Relaxed structures: P-3c1 Mg4Ta2O9(0001) on Pnma GeSe(100)

3 cells of Mg4Ta2O9(0001) on 4 of GeSe(100), with [01-10] along [021]; the film is strained by +2.8% and −1.7% in the plane and +0.0% along its normal. The learned potential PET-MAD placed the film on the substrate, for up to three pairs of terminations. DFT then relaxed up to 6 Å on each side of the interface, with the rest of the substrate held and the rest of the film rigid, and the same atoms of each slab alone.

The interface (40 Ge, 36 Mg, 81 O, 40 Se and 18 Ta atoms), relaxed in r2SCAN+rVV10:
215
Lattice="7.5709 4.5711 0 -7.5709 4.5711 0 0 0 60.48" pbc="T T F"
Ge -0.952 2.819 6.941
Ge 2.833 2.819 6.941
Ge -0.952 7.391 6.941
Ge 2.833 7.391 6.941
Se -6.628 4.536 7.153
Se -2.842 4.536 7.153
Se 0.943 4.536 7.153
Se 4.729 4.536 7.153
Se -0.948 2.262 9.414
Se 2.837 2.262 9.414
Se -0.948 6.833 9.414
Se 2.837 6.833 9.414
Ge -6.627 5.123 9.629
Ge -2.841 5.123 9.629
Ge 0.944 5.123 9.629
Ge 4.729 5.123 9.629
Ge -4.732 4.04 12.457
Ge -0.946 4.04 12.457
Ge 2.839 4.04 12.457
Ge 6.625 4.04 12.457
Se -2.839 2.337 12.725
Se 0.946 2.337 12.725
Se -2.839 6.908 12.725
Se 0.946 6.908 12.725
Se -4.732 4.623 14.953
Se -0.946 4.623 14.953
Se 2.839 4.623 14.953
Se 6.625 4.623 14.953
Ge -2.839 1.754 15.221
Ge 0.946 1.754 15.221
Ge -2.839 6.325 15.221
Ge 0.946 6.325 15.221
Ge -0.946 2.817 17.909
Ge 2.839 2.817 17.909
Ge -0.946 7.388 17.909
Ge 2.839 7.388 17.909
Se -6.625 4.519 18.177
Se -2.839 4.519 18.177
Se 0.946 4.519 18.177
Se 4.732 4.519 18.177
Se -0.946 2.234 20.405
Se 2.839 2.234 20.405
Se -0.946 6.805 20.405
Se 2.839 6.805 20.405
Ge -6.625 5.103 20.673
Ge -2.839 5.103 20.673
Ge 0.946 5.103 20.673
Ge 4.732 5.103 20.673
Ge -4.732 4.04 23.361
Ge -0.946 4.04 23.361
Ge 2.839 4.04 23.361
Ge 6.625 4.04 23.361
Se -2.839 2.337 23.629
Se 0.946 2.337 23.629
Se -2.839 6.908 23.629
Se 0.946 6.908 23.629
Se -4.732 4.623 25.858
Se -0.946 4.623 25.858
Se 2.839 4.623 25.858
Se 6.625 4.623 25.858
Ge -2.839 1.754 26.125
Ge 0.946 1.754 26.125
Ge -2.839 6.325 26.125
Ge 0.946 6.325 26.125
Ge -4.753 2.885 28.8
Ge -0.917 2.843 28.874
Ge 2.843 2.86 28.908
Ge -0.99 7.463 28.882
Se -2.83 4.539 29.049
Se -6.636 4.566 29.081
Se 0.937 4.568 29.098
Se 4.712 4.597 29.173
Se -0.915 2.222 31.419
Se 2.835 2.237 31.392
Se -0.989 6.836 31.388
Se 2.816 6.807 31.364
Ge -6.585 5.062 31.625
Ge -2.862 5.055 31.555
Ge 0.895 5.117 31.63
Ge 4.723 5.144 31.719
Mg -4.849 2.998 33.991
Mg 0.154 3.013 33.976
Mg -2.285 7.584 33.953
O 1.065 1.407 34.433
O 1.029 4.647 34.443
O -4.044 4.665 34.441
O 6.079 4.672 34.442
O -1.659 3.011 34.508
O 3.459 3.014 34.491
O -1.454 5.959 34.475
O 3.609 5.956 34.465
O 0.885 7.579 34.467
Ta -7.396 4.539 35.298
Ta -2.377 4.545 35.313
Ta 2.705 4.526 35.305
Mg -2.368 1.535 35.818
Mg -4.895 6.109 35.793
Mg 0.153 6.097 35.806
O -0.582 1.307 36.775
O -3.116 3.249 36.783
O 1.941 3.245 36.769
O -5.92 4.575 36.775
O -0.878 4.573 36.787
O 4.177 4.574 36.791
O -3.122 5.874 36.783
O 1.938 5.875 36.774
O -0.584 7.823 36.767
Mg -4.914 3.018 37.635
Mg 0.138 3.02 37.632
Mg -2.386 7.585 37.63
Ta -7.415 4.596 38.28
Ta -2.366 4.593 38.285
Ta 2.682 4.596 38.282
O 0.869 1.592 39.092
O -1.438 3.136 39.09
O 3.609 3.136 39.09
O -4.063 4.444 39.104
O 0.984 4.444 39.104
O 6.031 4.444 39.104
O -1.655 6.163 39.092
O 3.393 6.163 39.092
O 1.086 7.707 39.09
Mg -2.37 1.529 40.039
Mg -4.894 6.1 40.039
Mg 0.153 6.1 40.039
Mg -4.914 3.066 40.5
Mg 0.133 3.066 40.5
Mg -2.391 7.637 40.5
O -0.8 1.456 41.449
O -3.106 3.002 41.444
O 1.941 3.002 41.444
O -5.746 4.719 41.434
O -0.698 4.719 41.434
O 4.349 4.719 41.434
O -3.324 6.027 41.449
O 1.723 6.027 41.449
O -0.582 7.574 41.444
Ta -7.441 4.569 42.256
Ta -2.394 4.569 42.256
Ta 2.653 4.569 42.256
Mg -2.371 1.561 42.928
Mg -4.894 6.132 42.928
Mg 0.153 6.132 42.928
O 0.868 1.308 43.761
O -1.658 3.284 43.755
O 3.389 3.284 43.755
O -3.865 4.581 43.759
O 1.182 4.581 43.759
O 6.229 4.581 43.759
O -1.656 5.88 43.761
O 3.391 5.88 43.761
O 0.865 7.855 43.755
Mg -4.895 3.03 44.586
Mg 0.153 3.03 44.586
Mg -2.371 7.601 44.586
Ta -7.442 4.593 45.26
Ta -2.394 4.593 45.26
Ta 2.653 4.593 45.26
O -0.583 1.591 46.067
O -3.324 3.135 46.067
O 1.723 3.135 46.067
O -5.746 4.444 46.082
O -0.699 4.444 46.082
O 4.349 4.444 46.082
O -3.107 6.162 46.067
O 1.941 6.162 46.067
O -0.801 7.706 46.067
Mg -2.391 1.527 47.016
Mg -4.915 6.098 47.016
Mg 0.132 6.098 47.016
Mg -4.894 3.064 47.476
Mg 0.154 3.064 47.476
Mg -2.37 7.635 47.476
O 1.085 1.458 48.427
O -1.654 3.001 48.424
O 3.393 3.001 48.424
O -4.064 4.72 48.413
O 0.984 4.72 48.413
O 6.031 4.72 48.413
O -1.439 6.029 48.427
O 3.608 6.029 48.427
O 0.87 7.572 48.424
Ta -7.413 4.57 49.243
Ta -2.366 4.57 49.243
Ta 2.681 4.57 49.243
Mg -2.388 1.571 49.869
Mg -4.912 6.142 49.869
Mg 0.135 6.142 49.869
O -0.594 1.335 50.745
O -3.111 3.274 50.735
O 1.936 3.274 50.735
O -5.929 4.597 50.733
O -0.882 4.597 50.733
O 4.165 4.597 50.733
O -3.117 5.906 50.745
O 1.93 5.906 50.745
O -0.587 7.845 50.735
Mg -4.902 3.048 51.692
Mg 0.146 3.048 51.692
Mg -2.378 7.619 51.692
Ta -7.411 4.606 52.223
Ta -2.364 4.606 52.223
Ta 2.684 4.606 52.223
O -1.45 3.178 53.036
O 3.597 3.178 53.036
O 1.073 7.75 53.036
O 0.869 1.567 53.053
O -4.037 4.475 53.057
O 1.01 4.475 53.057
O 6.057 4.475 53.057
O -1.655 6.138 53.053
O 3.392 6.138 53.053
Mg -2.332 1.567 53.415
Mg -4.856 6.138 53.415
Mg 0.191 6.138 53.415

The strained slab of P-3c1 Mg4Ta2O9(0001) alone (36 Mg, 81 O and 18 Ta atoms), relaxed in r2SCAN+rVV10:
135
Lattice="7.5709 4.5711 0 -7.5709 4.5711 0 0 0 33.6" pbc="T T F"
Mg -4.859 3.023 7.185
Mg 0.189 3.023 7.187
Mg -2.335 7.594 7.185
O 1.073 1.405 7.515
O -1.66 3.024 7.501
O 3.387 3.023 7.501
O -4.035 4.685 7.499
O 1.013 4.685 7.499
O 6.06 4.685 7.499
O -1.45 5.976 7.515
O 3.597 5.976 7.515
O 0.864 7.594 7.501
Ta -7.411 4.553 8.335
Ta -2.364 4.553 8.335
Ta 2.683 4.553 8.335
Mg -2.376 1.54 8.847
Mg -4.9 6.111 8.847
Mg 0.147 6.11 8.847
O -0.591 1.318 9.821
O -3.121 3.256 9.811
O 1.926 3.256 9.811
O -5.925 4.564 9.822
O -0.878 4.564 9.822
O 4.169 4.564 9.822
O -3.114 5.889 9.821
O 1.933 5.889 9.821
O -0.598 7.827 9.811
Mg -4.913 3.02 10.691
Mg 0.135 3.02 10.691
Mg -2.389 7.591 10.69
Ta -7.417 4.595 11.318
Ta -2.37 4.595 11.318
Ta 2.678 4.595 11.318
O 0.866 1.592 12.134
O -1.441 3.136 12.132
O 3.606 3.136 12.132
O -4.066 4.444 12.146
O 0.981 4.444 12.146
O 6.028 4.444 12.146
O -1.658 6.163 12.134
O 3.389 6.163 12.134
O 1.083 7.707 12.132
Mg -2.373 1.529 13.081
Mg -4.897 6.1 13.081
Mg 0.15 6.1 13.081
Mg -4.917 3.065 13.542
Mg 0.13 3.065 13.542
Mg -2.394 7.636 13.542
O -0.804 1.456 14.491
O -3.109 3.002 14.486
O 1.938 3.002 14.486
O -5.749 4.719 14.476
O -0.701 4.719 14.476
O 4.346 4.719 14.476
O -3.327 6.027 14.491
O 1.72 6.027 14.491
O -0.586 7.573 14.486
Ta -7.444 4.569 15.297
Ta -2.397 4.569 15.297
Ta 2.65 4.569 15.297
Mg -2.374 1.561 15.97
Mg -4.898 6.132 15.97
Mg 0.15 6.132 15.97
O 0.865 1.308 16.802
O -1.661 3.283 16.796
O 3.386 3.283 16.796
O -3.868 4.581 16.8
O 1.179 4.581 16.8
O 6.226 4.581 16.8
O -1.659 5.879 16.802
O 3.388 5.879 16.802
O 0.862 7.854 16.796
Mg -4.898 3.03 17.628
Mg 0.149 3.03 17.628
Mg -2.374 7.601 17.628
Ta -7.445 4.593 18.302
Ta -2.397 4.593 18.302
Ta 2.65 4.593 18.302
O -0.586 1.591 19.109
O -3.327 3.135 19.109
O 1.72 3.135 19.109
O -5.749 4.444 19.124
O -0.702 4.444 19.124
O 4.346 4.444 19.124
O -3.11 6.162 19.109
O 1.938 6.162 19.109
O -0.804 7.706 19.109
Mg -2.394 1.527 20.058
Mg -4.918 6.098 20.058
Mg 0.129 6.098 20.058
Mg -4.897 3.064 20.517
Mg 0.151 3.064 20.517
Mg -2.373 7.635 20.517
O 1.082 1.457 21.469
O -1.657 3.001 21.465
O 3.39 3.001 21.465
O -4.067 4.719 21.455
O 0.98 4.719 21.455
O 6.028 4.719 21.455
O -1.442 6.028 21.469
O 3.605 6.028 21.469
O 0.866 7.572 21.465
Ta -7.417 4.569 22.285
Ta -2.369 4.569 22.285
Ta 2.678 4.569 22.285
Mg -2.391 1.571 22.911
Mg -4.915 6.142 22.911
Mg 0.132 6.142 22.911
O -0.597 1.335 23.787
O -3.114 3.273 23.777
O 1.933 3.273 23.777
O -5.932 4.597 23.775
O -0.885 4.597 23.775
O 4.162 4.597 23.775
O -3.12 5.906 23.787
O 1.927 5.906 23.787
O -0.59 7.845 23.777
Mg -4.905 3.047 24.734
Mg 0.143 3.047 24.734
Mg -2.381 7.619 24.734
Ta -7.414 4.606 25.265
Ta -2.367 4.606 25.265
Ta 2.681 4.606 25.265
O 0.866 1.567 26.095
O -1.453 3.178 26.078
O 3.594 3.178 26.078
O -4.04 4.475 26.099
O 1.007 4.475 26.099
O 6.054 4.475 26.099
O -1.658 6.138 26.095
O 3.389 6.138 26.095
O 1.07 7.749 26.078
Mg -2.335 1.566 26.457
Mg -4.859 6.138 26.457
Mg 0.188 6.138 26.457
